Relaxed structures from a DFT study of the aqueous cleavage of the Ga-As bond of Ga(OH)2(H2O)-AsH2 (a cluster model of GaAs) by H3PO4; 4 further explicit waters

They can include metastable forms and fragments. Learned potentials proposed many of the starting structures.

The reactants' complex (1 As, 1 Ga, 17 H, 11 O and 1 P atoms, singlet), relaxed in B3LYP-D4 in a continuum of water:
31
pbc="F F F"
O -0.338 1.041 2.847
Ga -1.055 -0.048 1.511
O 0.551 -1.122 1.197
O -0.979 1.196 -0.019
As -3.075 -1.362 1.482
O 3.714 2.645 0.6
P 2.395 1.768 0.822
O 1.528 2.003 -0.395
O 1.729 2.441 2.1
O 2.733 0.329 1.119
O -1.506 0.227 -2.386
O -2.13 -2.41 -1.737
O 0.598 -2.237 -1.145
O 1.276 0.148 -2.377
H -1.016 1.566 3.297
H 1.417 -0.597 1.211
H -1.269 0.811 -0.91
H -0.059 1.57 -0.172
H -2.854 -1.885 2.896
H -3.942 -0.196 1.943
H 4.403 2.516 1.274
H 0.545 -1.609 0.303
H 0.913 1.926 2.431
H -0.548 0.174 -2.604
H -1.787 -0.707 -2.259
H -2.647 -2.38 -0.91
H -2.57 -3.066 -2.3
H 0.89 -1.45 -1.662
H -0.339 -2.38 -1.405
H 1.948 0.259 -3.066
H 1.472 0.83 -1.685

The products' complex (1 As, 1 Ga, 17 H, 11 O and 1 P atoms, singlet), relaxed in B3LYP-D4 in a continuum of water:
31
pbc="F F F"
O 2.19 -1.881 -0.963
Ga 1.165 -0.576 -0.241
O 0.691 0.783 -1.52
O 2.218 0.375 1.032
As -1.082 -3.518 -1.996
O -2.483 -1.248 1.949
P -1.704 -0.297 0.906
O -0.399 -1.111 0.577
O -1.334 1.004 1.599
O -2.61 -0.179 -0.285
O -1.426 -0.092 -2.677
O 0.817 0.707 3.162
O -0.12 2.776 -0.008
O 2.591 2.869 0.435
H 1.648 -2.543 -1.419
H 0.378 1.62 -1.051
H 2.458 1.322 0.747
H 1.73 0.489 1.926
H -2.158 -3.545 -0.92
H -0.037 -4.167 -1.096
H -2.018 -1.366 2.794
H -0.113 0.461 -2.075
H -0.037 0.876 2.674
H -1.941 -0.134 -1.821
H -1.516 -4.846 -2.606
H -0.624 2.198 0.632
H 1.028 1.533 3.623
H -0.747 3.434 -0.344
H -1.253 -1.028 -2.886
H 1.638 3.041 0.255
H 3.048 3.041 -0.403

An intermediate (1 As, 1 Ga, 17 H, 11 O and 1 P atoms, singlet), relaxed in B3LYP-D4 in a continuum of water:
31
pbc="F F F"
O 1.681 2.247 -2.811
Ga -0.004 0.422 1.87
O -1.711 0.234 2.598
O 0.482 -1.442 1.455
As 1.93 1.472 2.87
O -0.533 -0.442 -1.767
P -1.048 0.841 -1.173
O -0.404 1.19 0.177
O -2.617 0.842 -1.025
O -0.837 2.07 -2.132
O 2.864 -1.29 0.35
O 2.13 -0.398 -2.13
O -1.274 -2.529 -0.163
O -3.306 -0.869 0.827
H 2.68 -0.955 -0.564
H -1.685 -0.12 3.5
H 0.126 2.184 -2.434
H -0.178 -1.927 0.86
H 1.678 0.815 4.225
H 1.154 2.731 3.247
H -2.965 0.183 -0.337
H 1.145 -0.515 -2.044
H -2.106 -2.15 0.194
H 1.978 1.319 -2.64
H 3.254 -0.535 0.82
H 2.404 -0.977 -2.858
H 1.817 2.389 -3.761
H -1.03 -1.892 -0.878
H 1.388 -1.471 1.014
H -4.229 -0.938 1.113
H -2.783 -0.488 1.597

An intermediate (1 As, 1 Ga, 17 H, 11 O and 1 P atoms, singlet), relaxed in B3LYP-D4 in a continuum of water:
31
pbc="F F F"
O 1.508 -2.081 2.666
Ga -0.463 1.083 0.581
O -1.306 1.954 -0.806
O 0.535 2.191 1.666
As -2.04 -0.3 1.898
O 1.456 -1.465 -2.1
P 0.726 -1.481 -0.704
O 1.647 -2.457 0.115
O 0.867 -0.074 -0.072
O -0.697 -1.936 -0.8
O 0.586 2.584 -2.65
O 0.171 0.083 -3.734
O 1.754 0.514 3.41
O -2.206 -0.275 -2.319
H 1.608 -2.32 1.127
H -1.79 1.294 -1.347
H -0.007 2.853 2.121
H 1.328 1.164 2.79
H -3.198 -0.854 1.129
H -2.693 0.409 3.044
H 0.981 -0.873 -2.788
H 0.394 0.996 -3.425
H -1.429 -1.506 2.538
H -0.084 2.421 -1.933
H 1.438 2.631 -2.19
H -0.749 -0.051 -3.411
H 1.616 -1.123 2.918
H 2.686 0.776 3.448
H 2.194 -2.558 3.157
H -1.771 -0.957 -1.746
H -3.062 -0.642 -2.584
